Relaxed structures from a DFT study of gaseous Ir(hfac)(cod); name: (1,5-cyclooctadiene)(hexafluoroacetylacetonato)iridium

They can include metastable forms and fragments. An ion may have rearranged or come apart. Learned potentials proposed many of the starting structures.

The neutral form of Ir(hfac)(cod) (13 C, 6 F, 13 H, 1 Ir and 2 O atoms, singlet), relaxed in ωB97X-D3(BJ):
35
pbc="F F F"
Ir 0.051 0.097 0.051
F -2.187 -3.674 1.821
C -1.394 -3.948 0.774
F -0.254 -4.481 1.239
F -2.008 -4.876 0.022
C -1.089 -2.65 -0.008
O -0.518 -1.785 0.708
C -1.456 -2.574 -1.357
C -1.232 -1.441 -2.149
C -1.684 -1.466 -3.627
F -2.633 -0.539 -3.828
F -0.647 -1.186 -4.43
F -2.184 -2.656 -3.998
O -0.702 -0.344 -1.83
H -1.939 -3.435 -1.812
C 2.593 1.658 -0.127
C 2.5 1.331 1.374
C 1.373 0.342 1.66
C 0.062 0.739 2.034
C -0.412 2.177 2.148
C -0.026 3.016 0.918
C 0.044 2.157 -0.343
C 1.245 1.567 -0.819
H 3.047 2.653 -0.29
H 3.26 0.93 -0.615
H 3.454 0.905 1.719
H 2.348 2.245 1.968
H 1.694 -0.652 1.996
H -0.512 0.022 2.634
H -0.033 2.637 3.079
H -1.509 2.151 2.239
H 0.938 3.523 1.073
H -0.765 3.817 0.77
H -0.728 2.362 -1.095
H 1.3 1.375 -1.898

The cation of Ir(hfac)(cod) (13 C, 6 F, 13 H, 1 Ir and 2 O atoms, charge +1, doublet), relaxed in ωB97X-D3(BJ):
35
pbc="F F F"
Ir 0.043 0.071 0.035
F -2.147 -3.638 1.841
C -1.378 -3.941 0.79
F -0.219 -4.441 1.231
F -1.996 -4.866 0.054
C -1.098 -2.654 -0.021
O -0.518 -1.766 0.681
C -1.48 -2.576 -1.361
C -1.244 -1.449 -2.149
C -1.669 -1.447 -3.636
F -2.412 -0.366 -3.888
F -0.57 -1.406 -4.398
F -2.371 -2.536 -3.95
O -0.679 -0.36 -1.81
H -1.978 -3.433 -1.811
C 2.586 1.654 -0.15
C 2.501 1.348 1.357
C 1.391 0.356 1.687
C 0.089 0.72 2.08
C -0.438 2.139 2.155
C -0.04 3.001 0.942
C 0.052 2.188 -0.344
C 1.239 1.621 -0.845
H 3.06 2.635 -0.326
H 3.234 0.913 -0.643
H 3.457 0.924 1.695
H 2.352 2.264 1.944
H 1.706 -0.659 1.963
H -0.478 -0.033 2.641
H -0.097 2.603 3.096
H -1.535 2.084 2.226
H 0.916 3.514 1.113
H -0.787 3.793 0.8
H -0.751 2.339 -1.078
H 1.259 1.403 -1.92

The anion of Ir(hfac)(cod) (13 C, 6 F, 13 H, 1 Ir and 2 O atoms, charge -1, doublet), relaxed in ωB97X-D3(BJ):
35
pbc="F F F"
Ir -0.054 0.002 -0.1
F 2.666 2.251 3.947
C 1.915 2.472 2.838
F 2.656 3.296 2.043
F 0.856 3.227 3.242
C 1.495 1.211 2.137
O 0.725 1.458 1.09
C 1.929 -0.03 2.603
C 1.61 -1.259 2.024
C 2.13 -2.536 2.622
F 2.913 -2.343 3.714
F 1.133 -3.376 3.018
F 2.879 -3.263 1.746
O 0.861 -1.479 0.956
H 2.563 -0.041 3.488
C -2.688 -0.778 -1.409
C -2.871 0.654 -0.871
C -1.539 1.346 -0.624
C -0.475 1.418 -1.574
C -0.583 0.829 -2.98
C -0.03 -0.609 -3.028
C -0.165 -1.319 -1.69
C -1.371 -1.387 -0.928
H -2.725 -0.788 -2.511
H -3.529 -1.409 -1.078
H -3.516 1.253 -1.544
H -3.394 0.607 0.099
H -1.575 2.146 0.128
H 0.214 2.265 -1.468
H -1.632 0.855 -3.318
H -0.027 1.464 -3.69
H -0.507 -1.191 -3.842
H 1.046 -0.57 -3.265
H 0.559 -2.129 -1.529
H -1.468 -2.243 -0.247
